Relaxed surfaces of NaSr5Ir2Ni6Zn2Si2 (P-3m1)

Miller indices refer to the conventional cell with roughly a = 4.1 Å, c = 27.6 Å. A slab's termination, or an adsorbate's site, needn't be the most stable one. Unless it was free, the lattice is the bulk crystal's, which may come from another functional.

A (0001) slab (2 Ir, 1 Na, 6 Ni, 2 Si, 5 Sr and 2 Zn atoms), relaxed in r2SCAN+rVV10 with the first 12 atoms held:
18
Lattice="4.1186 0 0 -2.0593 3.5668 0 0 0 39.587" pbc="T T F"
Ni 2.059 1.189 13.288
Zn 0 0 13.589
Ni 0 2.378 13.863
Sr 2.059 1.189 16.234
Ir 0 0 18.437
Si 0 2.378 18.824
Ni 2.059 1.189 19.284
Sr 0 0 21.511
Ni 0 2.378 23.737
Si 2.059 1.189 24.198
Ir 0 0 24.585
Sr 0 2.378 26.787
Na 0 0 7.843
Sr 0 2.378 11.143
Ni 2.059 1.189 29.136
Zn 0 0 29.425
Ni 0 2.378 29.757
Sr 2.059 1.189 31.848

A (11-22) slab (12 Ir, 6 Na, 36 Ni, 12 Si, 30 Sr and 12 Zn atoms), relaxed in r2SCAN+rVV10 with the first 44 atoms held:
108
Lattice="7.1336 0 0 0 27.9267 0 0 0 28.6444" pbc="T T F"
Sr 5.945 18.575 12.045
Ni 4.756 4.919 12.091
Zn 0 5.217 12.135
Ni 2.378 5.488 12.176
Ni 1.189 20.92 12.395
Zn 3.567 21.191 12.435
Sr 4.756 7.834 12.526
Ni 5.945 21.489 12.48
Sr 1.189 23.619 12.797
Ir 0 10.012 12.85
Si 2.378 10.395 12.908
Ni 4.756 10.85 12.975
Sr 0 13.052 13.304
Na 3.567 27.016 13.304
Ni 2.378 15.255 13.632
Si 4.756 15.71 13.7
Sr 5.945 2.486 13.81
Ir 0 16.092 13.757
Ni 1.189 4.616 14.128
Sr 2.378 18.271 14.082
Zn 3.567 4.913 14.172
Ni 5.945 5.184 14.213
Ni 4.756 20.616 14.432
Zn 0 20.888 14.472
Ni 2.378 21.185 14.516
Sr 1.189 7.53 14.562
Sr 4.756 23.315 14.834
Ir 3.567 9.708 14.887
Si 5.945 10.091 14.944
Ni 1.189 10.546 15.012
Sr 3.567 12.749 15.341
Na 0 26.712 15.341
Ni 5.945 14.951 15.669
Si 1.189 15.406 15.737
Sr 2.378 2.182 15.847
Ir 3.567 15.789 15.794
Sr 5.945 17.967 16.119
Ni 4.756 4.312 16.165
Zn 0 4.61 16.209
Ni 2.378 4.881 16.249
Ni 1.189 20.313 16.468
Zn 3.567 20.584 16.509
Sr 4.756 7.226 16.599
Ni 5.945 20.882 16.553
Sr 2.481 3.709 7.455
Zn 0.007 5.936 8.018
Ni 4.74 5.681 8.136
Ni 2.414 6.225 8.223
Sr 4.776 8.583 8.26
Ir 7.098 10.811 8.907
Ni 4.688 11.397 8.923
Sr 0.001 13.756 8.911
Si 2.338 11.106 8.991
Na 3.224 27.756 9.496
Sr 5.964 3.18 9.576
Ni 2.44 15.995 9.609
Si 4.792 16.267 9.765
Ir 0.03 16.573 9.776
Sr 2.352 18.879 9.826
Ni 1.179 5.256 10.02
Zn 3.574 5.578 10.146
Ni 5.97 5.878 10.136
Sr 1.168 8.233 10.368
Ni 4.733 21.159 10.431
Zn 7.131 21.472 10.371
Ni 2.395 21.693 10.509
Sr 4.688 23.816 10.484
Ir 3.589 10.286 10.84
Si 5.943 10.7 10.898
Ni 1.221 11.249 11.026
Sr 3.571 13.399 11.146
Na 6.935 27.327 11.416
Ni 5.911 15.49 11.647
Sr 2.375 2.82 11.704
Si 1.192 16.052 11.694
Ir 3.543 16.465 11.773
Ir 0.024 9.335 16.871
Sr 1.192 22.981 16.941
Si 2.375 9.749 16.95
Ni 4.79 10.311 16.997
Na 3.766 26.4 17.229
Sr 7.129 12.402 17.499
Ni 2.346 14.552 17.619
Si 4.757 15.101 17.747
Ir 7.111 15.515 17.805
Ni 1.171 4.108 18.135
Sr 6.012 1.985 18.16
Ni 5.967 4.642 18.213
Zn 3.57 4.329 18.273
Sr 2.399 17.568 18.276
Ni 4.731 19.923 18.508
Zn 7.126 20.223 18.499
Ni 2.387 20.545 18.624
Sr 1.215 6.922 18.818
Ir 3.536 9.228 18.868
Si 5.908 9.534 18.88
Ni 1.127 9.806 19.035
Sr 4.736 22.621 19.068
Na 0.342 25.972 19.148
Sr 3.566 12.045 19.734
Ni 6.012 14.404 19.721
Si 1.229 14.695 19.653
Ir 3.603 14.99 19.737
Sr 5.924 17.218 20.385
Ni 1.153 19.576 20.421
Ni 5.96 20.12 20.508
Zn 3.56 19.865 20.626
Sr 1.086 22.091 21.189

A (11-20) slab (10 Ir, 5 Na, 30 Ni, 10 Si, 25 Sr and 10 Zn atoms), relaxed in r2SCAN+rVV10:
90
Lattice="7.1336 0 0 0 27.6213 0 0 0 23.6371" pbc="T T F"
Sr 2.414 3.632 7.416
Sr 0 13.811 7.392
Sr 4.719 23.989 7.416
Sr 4.694 8.624 7.5
Sr 2.439 18.998 7.5
Zn 7.084 5.967 7.634
Zn 0.05 21.654 7.634
Ni 4.638 11.516 7.734
Ni 2.496 16.105 7.734
Ni 4.681 5.747 7.803
Ni 2.358 6.248 7.808
Ir 7.047 10.882 7.763
Ir 0.087 16.739 7.763
Ni 4.775 21.374 7.808
Ni 2.453 21.875 7.803
Si 2.287 11.21 7.868
Si 4.846 16.412 7.868
Na 0 0 8.12
Sr 5.924 3.492 9.625
Sr 1.21 24.129 9.625
Ni 1.123 5.595 9.726
Ni 5.913 6.221 9.744
Sr 1.091 8.581 9.651
Si 5.89 11.111 9.736
Sr 3.567 13.811 9.663
Si 1.243 16.51 9.736
Sr 6.043 19.04 9.651
Ni 1.22 21.4 9.744
Ni 6.011 22.026 9.726
Na 3.567 0 9.765
Zn 3.516 5.894 9.814
Ir 3.528 10.703 9.819
Ni 1.136 11.637 9.837
Ni 5.997 15.985 9.837
Ir 3.605 16.918 9.819
Zn 3.618 21.727 9.814
Na 0 0 11.819
Sr 2.332 3.406 11.819
Ni 4.728 5.551 11.819
Zn 7.082 5.865 11.819
Ni 2.299 6.134 11.819
Sr 4.665 8.487 11.819
Ir 6.973 10.718 11.819
Si 2.25 11.083 11.819
Ni 4.673 11.633 11.819
Sr 0 13.811 11.819
Ni 2.46 15.989 11.819
Si 4.883 16.539 11.819
Ir 0.16 16.903 11.819
Sr 2.469 19.135 11.819
Ni 4.834 21.488 11.819
Zn 0.051 21.756 11.819
Ni 2.405 22.07 11.819
Sr 4.802 24.215 11.819
Zn 3.516 5.894 13.823
Ir 3.528 10.703 13.819
Ni 1.136 11.637 13.801
Ni 5.997 15.985 13.801
Ir 3.605 16.918 13.819
Zn 3.618 21.727 13.823
Na 3.567 0 13.873
Ni 1.123 5.595 13.911
Ni 5.913 6.221 13.893
Si 5.89 11.111 13.901
Si 1.243 16.51 13.901
Ni 1.22 21.4 13.893
Ni 6.011 22.026 13.911
Sr 5.924 3.492 14.013
Sr 1.091 8.581 13.986
Sr 3.567 13.811 13.974
Sr 6.043 19.04 13.986
Sr 1.21 24.129 14.013
Na 0 0 15.517
Ni 4.681 5.747 15.834
Ni 2.358 6.248 15.829
Si 2.287 11.21 15.769
Si 4.846 16.412 15.769
Ni 4.775 21.374 15.829
Ni 2.453 21.875 15.834
Ir 7.047 10.882 15.874
Ni 4.638 11.516 15.903
Ni 2.496 16.105 15.903
Ir 0.087 16.739 15.874
Zn 7.084 5.967 16.003
Zn 0.05 21.654 16.003
Sr 4.694 8.624 16.137
Sr 2.439 18.998 16.137
Sr 2.414 3.632 16.221
Sr 0 13.811 16.245
Sr 4.719 23.989 16.221

A (11-24) slab (12 Ir, 6 Na, 36 Ni, 12 Si, 30 Sr and 12 Zn atoms), relaxed in r2SCAN+rVV10 with the first 66 atoms held:
108
Lattice="7.1336 0 0 0 28.8234 0 0 0 31.1976" pbc="T T F"
Ni 1.189 10.512 12.002
Sr 2.378 18.291 12.173
Ni 4.756 4.178 12.262
Zn 0 4.466 12.348
Ni 2.378 4.729 12.427
Sr 3.567 12.646 12.639
Na 3.567 27.058 12.639
Ni 4.756 20.564 12.851
Zn 0 20.826 12.929
Ni 2.378 21.115 13.015
Sr 4.756 7.001 13.104
Ni 5.945 14.78 13.275
Si 1.189 15.221 13.407
Ir 3.567 15.592 13.517
Sr 5.945 1.526 13.62
Sr 4.756 23.178 13.631
Ir 0 9.112 13.734
Si 2.378 9.483 13.844
Ni 4.756 9.924 13.976
Sr 5.945 17.702 14.147
Ni 1.189 3.589 14.236
Zn 3.567 3.878 14.322
Ni 5.945 4.14 14.4
Sr 0 12.058 14.612
Na 0 26.469 14.612
Ni 1.189 19.975 14.824
Zn 3.567 20.238 14.903
Ni 5.945 20.526 14.989
Sr 1.189 6.413 15.078
Ni 2.378 14.191 15.248
Si 4.756 14.633 15.38
Ir 0 15.003 15.491
Sr 2.378 0.937 15.594
Sr 1.189 22.59 15.604
Ir 3.567 8.524 15.707
Si 5.945 8.894 15.818
Ni 1.189 9.335 15.949
Sr 2.378 17.114 16.12
Ni 4.756 3.001 16.209
Zn 0 3.289 16.295
Ni 2.378 3.552 16.373
Sr 3.567 11.469 16.586
Na 3.567 25.881 16.586
Ni 4.756 19.387 16.798
Zn 0 19.649 16.876
Ni 2.378 19.938 16.962
Sr 4.756 5.824 17.051
Ni 5.945 13.603 17.222
Si 1.189 14.044 17.353
Ir 3.567 14.415 17.464
Sr 5.945 0.349 17.567
Sr 4.756 22.001 17.577
Ir 0 7.935 17.68
Si 2.378 8.306 17.791
Ni 4.756 8.747 17.923
Sr 5.945 16.525 18.093
Ni 1.189 2.412 18.182
Zn 3.567 2.701 18.268
Ni 5.945 2.963 18.347
Sr 0 10.881 18.559
Na 0 25.292 18.559
Ni 1.189 18.798 18.771
Zn 3.567 19.061 18.849
Ni 5.945 19.349 18.935
Sr 1.189 5.236 19.024
Ni 2.378 13.014 19.195
Sr 2.497 3.61 7.502
Ni 4.741 5.472 8.449
Zn 0.007 5.733 8.364
Ni 2.413 5.993 8.609
Na 3.398 28.459 8.912
Sr 4.764 8.324 8.977
Sr 5.981 2.8 9.536
Ir 7.066 10.432 9.887
Si 2.329 10.711 10.025
Ni 4.671 11.027 10.028
Ni 1.182 4.783 10.256
Zn 3.575 5.096 10.427
Sr 0.004 13.349 10.375
Ni 5.97 5.392 10.458
Na 7.034 27.697 10.872
Sr 1.162 7.668 11.012
Ni 2.461 15.495 11.323
Si 4.823 15.74 11.507
Sr 2.384 2.147 11.588
Ir 0.07 16.063 11.57
Ir 3.577 9.651 11.771
Si 5.933 10.042 11.872
Si 4.767 13.481 19.325
Ir 7.123 13.873 19.425
Ir 3.497 7.459 19.625
Sr 1.183 21.359 19.635
Si 5.877 7.786 19.69
Ni 1.106 8.033 19.875
Sr 2.407 15.849 20.173
Ni 4.735 18.101 20.727
Sr 3.56 10.164 20.825
Zn 0.001 18.422 20.775
Ni 2.397 18.745 20.96
Ni 6.028 12.481 21.16
Si 1.235 12.805 21.169
Ir 3.632 13.078 21.309
Sr 4.756 20.617 21.709
Sr 5.945 15.149 22.246
Ni 1.162 17.448 22.56
Ni 5.964 17.986 22.74
Zn 3.568 17.7 22.818
Sr 1.108 19.711 23.802

A (11-23) slab (12 Ir, 6 Na, 36 Ni, 12 Si, 30 Sr and 12 Zn atoms), relaxed in r2SCAN+rVV10 with the first 55 atoms held:
108
Lattice="7.1336 0 0 3.5668 28.3038 0 0 0 29.9778" pbc="T T F"
Sr 3.567 13.028 11.974
Ni 4.756 4.554 12.189
Sr 4.756 23.604 12.23
Zn 7.134 4.848 12.255
Ni 2.378 5.115 12.315
Ni 5.945 15.201 12.46
Si 8.322 15.65 12.561
Ir 3.567 16.028 12.645
Sr 4.756 7.43 12.832
Na 7.134 26.955 12.979
Sr 5.945 18.177 13.126
Ir 7.134 9.579 13.313
Si 2.378 9.956 13.398
Ni 4.756 10.406 13.498
Ni 8.322 20.492 13.644
Sr 5.945 2.003 13.729
Zn 3.567 20.759 13.704
Ni 5.945 21.053 13.769
Sr 7.134 12.579 13.984
Ni 1.189 4.105 14.199
Sr 8.322 23.154 14.239
Zn 3.567 4.398 14.265
Ni 5.945 4.666 14.324
Ni 2.378 14.752 14.47
Si 4.756 15.201 14.571
Ir 7.134 15.578 14.655
Sr 1.189 6.98 14.842
Na 3.567 26.506 14.989
Sr 2.378 17.728 15.136
Ir 3.567 9.13 15.323
Si 5.945 9.507 15.407
Ni 8.322 9.956 15.508
Sr 2.378 1.554 15.739
Ni 4.756 20.042 15.653
Zn 7.134 20.31 15.713
Ni 9.511 20.603 15.779
Sr 3.567 12.129 15.994
Ni 4.756 3.655 16.209
Sr 4.756 22.705 16.249
Zn 7.134 3.949 16.274
Ni 2.378 4.216 16.334
Ni 5.945 14.302 16.48
Si 8.322 14.751 16.58
Ir 3.567 15.129 16.665
Sr 4.756 6.531 16.852
Na 7.134 26.056 16.999
Sr 5.945 17.278 17.145
Ir 7.134 8.68 17.332
Si 2.378 9.058 17.417
Ni 4.756 9.507 17.517
Sr 5.945 1.104 17.748
Ni 8.322 19.593 17.663
Zn 3.567 19.86 17.723
Ni 5.945 20.154 17.789
Sr 7.134 11.68 18.003
Sr 2.489 3.673 7.496
Zn 7.142 5.859 8.2
Ni 4.741 5.606 8.3
Ni 2.415 6.135 8.425
Sr 4.777 8.493 8.639
Na 6.888 27.957 9.257
Ir 7.1 10.671 9.444
Ni 4.691 11.26 9.515
Sr 5.97 3.001 9.565
Si 2.34 10.961 9.554
Sr 7.147 13.608 9.671
Ni 1.182 5.038 10.149
Zn 3.575 5.354 10.298
Ni 5.971 5.653 10.309
Ni 2.464 15.811 10.463
Si 4.827 16.054 10.633
Sr 1.165 7.986 10.709
Ir 7.206 16.387 10.678
Sr 2.372 18.669 10.96
Na 10.535 27.469 11.163
Ir 3.586 9.984 11.325
Si 5.94 10.407 11.419
Ni 8.354 10.948 11.589
Sr 2.383 2.483 11.652
Ni 4.732 20.953 11.709
Zn 7.135 21.222 11.673
Ni 9.531 21.459 11.839
Ni 1.166 3.244 18.138
Zn 3.564 3.482 18.304
Ni 5.966 3.757 18.267
Ni 2.347 13.754 18.385
Sr 8.319 22.231 18.359
Si 4.761 14.296 18.557
Ir 7.115 14.716 18.652
Na 3.768 25.527 18.756
Sr 1.192 6.037 19.018
Ir 3.494 8.317 19.298
Si 5.872 8.651 19.345
Sr 2.402 16.709 19.259
Ni 8.236 8.897 19.514
Ni 4.731 19.027 19.659
Zn 7.128 19.366 19.687
Ni 9.521 19.663 19.836
Sr 3.552 11.088 20.311
Si 8.36 13.734 20.42
Sr 4.728 21.644 20.426
Ni 6.01 13.432 20.458
Ir 3.6 14.021 20.53
Sr 5.926 16.176 21.356
Ni 8.287 18.502 21.53
Ni 5.958 19.053 21.671
Zn 3.56 18.778 21.765
Sr 8.234 20.865 22.586

A (11-21) slab (10 Ir, 5 Na, 30 Ni, 10 Si, 25 Sr and 10 Zn atoms), relaxed in r2SCAN+rVV10 with the first 32 atoms held:
90
Lattice="7.1336 0 0 3.5668 27.698 0 0 0 25.4126" pbc="T T F"
Ni 5.945 15.84 10.946
Si 8.322 16.299 10.98
Ir 3.567 16.685 11.009
Sr 5.945 18.881 11.173
Ni 8.322 21.246 11.349
Zn 3.567 21.519 11.369
Ni 5.945 21.82 11.392
Sr 8.322 23.967 11.552
Na 3.567 27.392 11.807
Sr 2.378 3.119 12.062
Ni 4.756 5.266 12.223
Zn 7.134 5.566 12.245
Ni 2.378 5.84 12.265
Sr 4.756 8.205 12.442
Ir 7.134 10.401 12.605
Si 2.378 10.787 12.634
Ni 4.756 11.246 12.668
Sr 7.134 13.466 12.834
Ni 2.378 15.687 12.999
Si 4.756 16.146 13.034
Ir 7.134 16.532 13.062
Sr 9.511 18.728 13.226
Ni 4.756 21.093 13.403
Zn 7.134 21.366 13.423
Ni 9.511 21.666 13.445
Sr 4.756 23.814 13.605
Na 7.134 27.239 13.861
Sr 5.945 2.966 14.116
Ni 1.189 5.113 14.276
Zn 3.567 5.413 14.299
Ni 5.945 5.686 14.319
Sr 1.189 8.051 14.495
Sr 2.45 3.662 7.695
Zn 7.141 5.983 8.083
Sr 4.778 8.637 8.13
Na 6.989 0.009 8.222
Ni 4.738 5.745 8.223
Ni 2.414 6.247 8.263
Sr 7.156 13.842 8.404
Ir 7.115 10.891 8.595
Ni 4.713 11.504 8.585
Si 2.358 11.197 8.674
Ni 2.458 16.123 8.88
Sr 9.506 19.014 8.915
Si 4.823 16.42 9.012
Ir 7.206 16.741 9.006
Sr 4.7 23.963 9.196
Zn 7.131 21.625 9.282
Ni 4.734 21.322 9.374
Ni 9.527 21.855 9.409
Sr 5.964 3.38 9.867
Na 6.981 27.592 9.874
Ni 1.182 5.46 10.142
Zn 3.572 5.763 10.237
Ni 5.966 6.088 10.205
Sr 1.177 8.438 10.258
Ir 3.605 10.53 10.581
Si 5.963 10.951 10.59
Ni 8.361 11.486 10.688
Sr 3.589 13.637 10.662
Ir 3.608 10.187 14.612
Si 5.965 10.598 14.678
Ni 8.362 11.144 14.668
Sr 3.561 13.286 14.985
Ni 5.905 15.443 14.973
Si 8.307 15.99 15.076
Ir 3.53 16.413 15.083
Sr 5.961 18.496 15.405
Zn 3.563 21.169 15.431
Ni 8.301 20.864 15.462
Ni 5.954 21.493 15.528
Na 3.685 27.024 15.666
Sr 8.297 23.583 15.815
Ni 4.739 5.048 16.254
Ni 2.4 5.577 16.297
Sr 2.454 2.929 16.432
Zn 7.136 5.269 16.385
Ir 7.12 10.194 16.627
Si 2.359 10.518 16.599
Sr 4.785 7.907 16.73
Ni 4.716 10.809 16.74
Si 4.774 15.729 16.985
Ni 2.423 15.43 17.074
Ir 7.15 16.037 17.067
Sr 7.132 13.088 17.239
Ni 4.72 20.66 17.399
Ni 9.526 21.201 17.443
Sr 9.486 18.298 17.533
Zn 7.126 20.961 17.583
Sr 4.655 23.221 17.966

A (11-21) slab (10 Ir, 5 Na, 30 Ni, 10 Si, 25 Sr and 10 Zn atoms), relaxed in r2SCAN+rVV10 with the first 33 atoms held:
90
Lattice="7.1336 0 0 3.5668 27.698 0 0 0 25.4916" pbc="T T F"
Sr 4.756 23.814 10.917
Na 7.134 27.239 11.173
Sr 5.945 2.966 11.428
Ni 1.189 5.113 11.588
Zn 3.567 5.413 11.61
Ni 5.945 5.686 11.631
Sr 1.189 8.051 11.807
Ir 3.567 10.248 11.971
Si 5.945 10.634 12
Ni 8.322 11.093 12.034
Sr 3.567 13.313 12.199
Ni 5.945 15.534 12.365
Si 8.322 15.993 12.399
Ir 3.567 16.378 12.428
Sr 5.945 18.575 12.592
Ni 8.322 20.94 12.768
Zn 3.567 21.213 12.788
Ni 5.945 21.513 12.811
Sr 8.322 23.661 12.971
Na 3.567 27.086 13.226
Sr 2.378 2.812 13.482
Ni 4.756 4.96 13.642
Zn 7.134 5.26 13.664
Ni 2.378 5.533 13.684
Sr 4.756 7.898 13.861
Ir 7.134 10.095 14.024
Si 2.378 10.48 14.053
Ni 4.756 10.94 14.087
Sr 7.134 13.16 14.253
Ni 2.378 15.38 14.419
Si 4.756 15.84 14.453
Ir 7.134 16.225 14.482
Sr 2.378 18.422 14.645
Sr 1.374 8.344 7.755
Sr 3.58 13.617 7.795
Ni 8.294 11.247 7.929
Ir 3.571 10.647 7.96
Si 5.942 10.96 8.032
Ni 5.99 15.914 8.296
Sr 5.921 18.83 8.289
Si 8.343 16.2 8.427
Ir 3.584 16.514 8.397
Zn 3.567 21.508 8.626
Sr 8.245 23.838 8.625
Ni 8.294 21.191 8.754
Ni 5.969 21.697 8.801
Sr 2.421 3.39 9.108
Zn 7.141 5.691 9.526
Na 3.602 27.375 9.516
Ni 4.725 5.399 9.606
Ni 2.393 6.01 9.649
Sr 4.767 8.279 9.711
Si 2.413 10.791 9.95
Ir 7.191 10.341 9.952
Ni 4.806 11.316 10.047
Sr 7.137 13.468 10.016
Ni 2.34 15.602 10.372
Si 4.741 16.157 10.356
Ir 7.097 16.576 10.414
Sr 9.528 18.696 10.403
Ni 4.736 21.062 10.695
Ni 9.524 21.673 10.735
Zn 7.134 21.338 10.778
Ni 4.738 20.717 14.828
Zn 7.133 21.046 14.797
Ni 9.524 21.362 14.895
Sr 4.733 23.428 15.178
Na 7.143 26.932 15.234
Sr 5.962 2.713 15.708
Ni 1.186 4.828 15.72
Zn 3.57 5.113 15.674
Ni 5.965 5.411 15.741
Ir 3.503 10.08 16.035
Si 5.889 10.409 16.016
Sr 1.188 7.785 16.144
Ni 8.254 10.713 16.133
Si 8.382 15.633 16.41
Ni 6.02 15.313 16.485
Ir 3.636 15.946 16.473
Sr 3.566 12.984 16.619
Ni 8.293 20.56 16.766
Ni 5.966 21.066 16.81
Sr 5.939 18.181 16.896
Zn 3.564 20.819 16.948
Na 3.573 26.809 16.927
Sr 8.243 23.141 17.353
Ni 4.72 4.833 17.658
Ni 2.377 5.285 17.688
Sr 2.524 2.655 17.847
Zn 7.125 4.962 17.823

A (01-12) slab (6 Ir, 3 Na, 18 Ni, 6 Si, 15 Sr and 6 Zn atoms), relaxed in r2SCAN+rVV10 with the first 20 atoms held:
54
Lattice="4.1186 0 0 0 28.5276 0 0 0 25.9531" pbc="T T F"
Si 2.059 17.46 11.153
Si 0 11.959 11.346
Zn 2.059 6.594 11.504
Ni 2.059 23.415 12.071
Ir 0 18.132 12.208
Ni 2.059 12.703 12.382
Ni 0 7.156 12.587
Sr 0 25.797 12.684
Sr 2.059 20.562 12.808
Na 2.059 0.892 12.977
Sr 0 15.156 12.977
Sr 2.059 9.75 13.145
Sr 0 4.514 13.269
Ni 0 23.155 13.366
Ni 2.059 17.609 13.571
Ir 0 12.18 13.745
Ni 2.059 6.897 13.882
Zn 2.059 23.718 14.449
Si 0 18.352 14.607
Si 2.059 12.851 14.8
Zn 0 5.984 8.041
Si 0 16.622 7.978
Ir 2.059 17.216 8.791
Ni 0 22.522 8.782
Ni 2.059 6.342 9.144
Ni 0 11.718 9.081
Sr 2.059 24.806 9.069
Sr 0 19.631 9.19
Sr 2.059 14.204 9.266
Sr 2.059 3.685 9.631
Sr 0 8.865 9.616
Na 0 0 9.842
Ni 2.059 22.232 9.85
Ni 0 16.625 10.248
Ir 2.059 11.344 10.274
Ni 0 5.972 10.417
Zn 0 22.788 11.04
Zn 0 7.523 14.913
Ni 0 24.339 15.536
Ni 0 13.687 15.705
Ir 2.059 18.968 15.679
Na 0 1.784 16.112
Ni 2.059 8.079 16.103
Sr 0 21.446 16.337
Sr 2.059 26.627 16.322
Sr 2.059 16.107 16.687
Sr 0 10.681 16.763
Ni 2.059 23.97 16.809
Sr 2.059 5.505 16.884
Ni 0 18.594 16.872
Ni 0 7.79 17.171
Ir 2.059 13.096 17.162
Zn 0 24.328 17.912
Si 0 13.689 17.975

A (11-23) slab (12 Ir, 6 Na, 36 Ni, 12 Si, 30 Sr and 12 Zn atoms), relaxed in r2SCAN+rVV10 with the first 39 atoms held:
108
Lattice="7.1336 0 0 3.5668 28.3038 0 0 0 27.2707" pbc="T T F"
Si 4.756 15.201 11.448
Ir 7.134 15.578 11.532
Sr 1.189 6.98 11.719
Na 3.567 26.506 11.866
Sr 2.378 17.728 12.013
Ir 3.567 9.13 12.2
Si 5.945 9.507 12.284
Ni 8.322 9.956 12.385
Ni 4.756 20.042 12.531
Sr 2.378 1.554 12.616
Zn 7.134 20.31 12.59
Ni 9.511 20.603 12.656
Sr 3.567 12.129 12.871
Ni 4.756 3.655 13.086
Sr 4.756 22.705 13.126
Zn 7.134 3.949 13.151
Ni 2.378 4.216 13.211
Ni 5.945 14.302 13.357
Si 8.322 14.751 13.457
Ir 3.567 15.129 13.542
Sr 4.756 6.531 13.729
Na 7.134 26.056 13.876
Sr 5.945 17.278 14.023
Ir 7.134 8.68 14.21
Si 2.378 9.058 14.294
Ni 4.756 9.507 14.395
Ni 8.322 19.593 14.54
Sr 5.945 1.104 14.625
Zn 3.567 19.86 14.6
Ni 5.945 20.154 14.666
Sr 7.134 11.68 14.881
Ni 1.189 3.206 15.095
Sr 8.322 22.255 15.136
Zn 3.567 3.499 15.161
Ni 5.945 3.767 15.221
Ni 2.378 13.853 15.367
Si 4.756 14.302 15.467
Ir 7.134 14.679 15.551
Sr 1.189 6.081 15.739
Sr 1.382 7.893 7.752
Sr 2.555 18.359 7.936
Sr 2.406 2.789 8.348
Ir 3.549 10.163 8.313
Ni 8.272 10.733 8.347
Si 5.922 10.445 8.406
Na 10.4 27.178 8.395
Zn 7.142 20.907 8.457
Sr 3.597 13.13 8.554
Ni 4.737 20.628 8.582
Ni 9.546 21.125 8.635
Sr 4.712 23.291 8.611
Zn 7.125 5.022 9.098
Ni 4.701 4.712 9.164
Ni 2.381 5.292 9.3
Ni 5.989 15.364 9.342
Si 8.375 15.592 9.517
Ir 3.587 15.961 9.545
Sr 4.761 7.535 9.673
Na 6.856 26.969 9.938
Sr 5.929 18.158 10.036
Ir 7.175 9.528 10.208
Si 2.393 9.966 10.3
Sr 5.937 2.097 10.441
Ni 4.801 10.487 10.458
Ni 8.321 20.355 10.489
Zn 3.574 20.731 10.614
Ni 5.975 21.031 10.592
Sr 7.144 12.613 10.712
Sr 8.317 23.105 10.82
Ni 1.162 4.109 11.034
Zn 3.551 4.392 11.164
Ni 5.949 4.7 11.189
Ni 2.384 14.69 11.364
Na 3.647 25.658 15.83
Sr 2.391 16.818 16.137
Ir 3.587 8.166 16.161
Si 5.937 8.566 16.266
Ni 1.222 9.133 16.355
Ni 4.74 19.116 16.56
Zn 7.135 19.409 16.567
Ni 9.526 19.739 16.714
Sr 2.405 0.655 16.82
Sr 3.543 11.183 17.034
Ni 4.753 2.751 17.13
Zn 7.138 3.04 17.124
Ni 2.399 3.326 17.236
Ni 5.919 13.289 17.273
Sr 4.743 21.768 17.275
Si 8.315 13.829 17.444
Ir 3.557 14.215 17.516
Na 7.347 25.118 17.631
Sr 4.78 5.612 17.968
Ir 7.107 7.929 18.143
Si 2.346 8.229 18.177
Ni 4.697 8.492 18.349
Sr 5.971 16.255 18.314
Ni 8.3 18.684 18.458
Ni 5.971 19.209 18.568
Zn 3.573 18.952 18.671
Sr 6.104 0.287 18.927
Ni 1.155 2.462 19.044
Ni 5.946 2.911 19.14
Zn 3.56 2.582 19.228
Sr 7.174 10.667 19.218
Si 4.76 13.291 19.319
Ni 2.392 13.141 19.376
Ir 7.103 13.567 19.407
Sr 8.221 21.154 19.356

A (01-13) slab (8 Ir, 4 Na, 24 Ni, 8 Si, 20 Sr and 8 Zn atoms), relaxed in r2SCAN+rVV10 with the first 31 atoms held:
72
Lattice="4.1186 0 0 -2.0593 29.6215 0 0 0 29.5364" pbc="T T F"
Si 0 12.09 11.859
Ir 0 18.321 11.995
Sr 2.059 20.804 12.308
Zn 2.059 6.779 12.641
Ni 0 23.445 12.56
Ni 2.059 12.949 12.801
Sr 0 15.455 13.105
Ni 2.059 17.961 13.41
Zn 2.059 24.13 13.569
Ni 0 7.465 13.651
Sr 2.059 10.105 13.903
Ir 0 12.589 14.216
Si 0 18.82 14.352
Sr 0 4.92 14.636
Ni 0 24.841 14.569
Na 2.059 1.288 14.768
Sr 2.059 27.278 14.9
Ni 2.059 7.358 14.967
Si 2.059 13.379 15.185
Ir 2.059 19.61 15.321
Sr 0 22.093 15.634
Ni 2.059 24.734 15.886
Zn 0 8.068 15.967
Ni 0 14.238 16.127
Sr 2.059 16.743 16.431
Ni 0 19.249 16.735
Zn 0 25.419 16.895
Ni 2.059 8.753 16.977
Sr 0 11.394 17.228
Ir 2.059 13.877 17.542
Si 2.059 20.108 17.678
Si 0 16.28 8
Ni 0 22.261 8.064
Sr 2.059 24.568 8.059
Ir 2.059 17.01 8.745
Na 0 28.528 8.67
Sr 0 19.441 8.813
Ni 2.059 22.117 9.165
Zn 0 5.697 9.277
Sr 2.059 14.056 9.522
Ni 0 11.548 9.665
Ni 0 16.574 10.247
Ni 2.059 6.2 10.344
Zn 0 22.803 10.274
Sr 0 8.773 10.503
Ir 2.059 11.326 10.851
Sr 2.059 3.607 11.1
Si 2.059 17.473 11.069
Ni 2.059 23.532 11.24
Sr 0 25.957 11.518
Ni 0 6.005 11.632
Na 0 0.05 11.738
Na 0 2.53 17.769
Ni 2.059 26.186 17.901
Sr 2.059 6.247 18.037
Ni 0 8.651 18.307
Sr 0 28.553 18.388
Si 0 14.73 18.466
Ir 0 20.88 18.68
Sr 2.059 23.424 19.036
Ni 0 25.985 19.198
Zn 2.059 9.398 19.261
Ni 2.059 15.637 19.281
Ni 2.059 20.659 19.87
Sr 0 18.164 20.014
Ni 0 10.143 20.345
Zn 2.059 26.492 20.257
Sr 2.059 12.805 20.726
Ir 0 15.225 20.786
Sr 0 7.778 21.526
Ni 2.059 10.009 21.453
Si 2.059 15.958 21.528
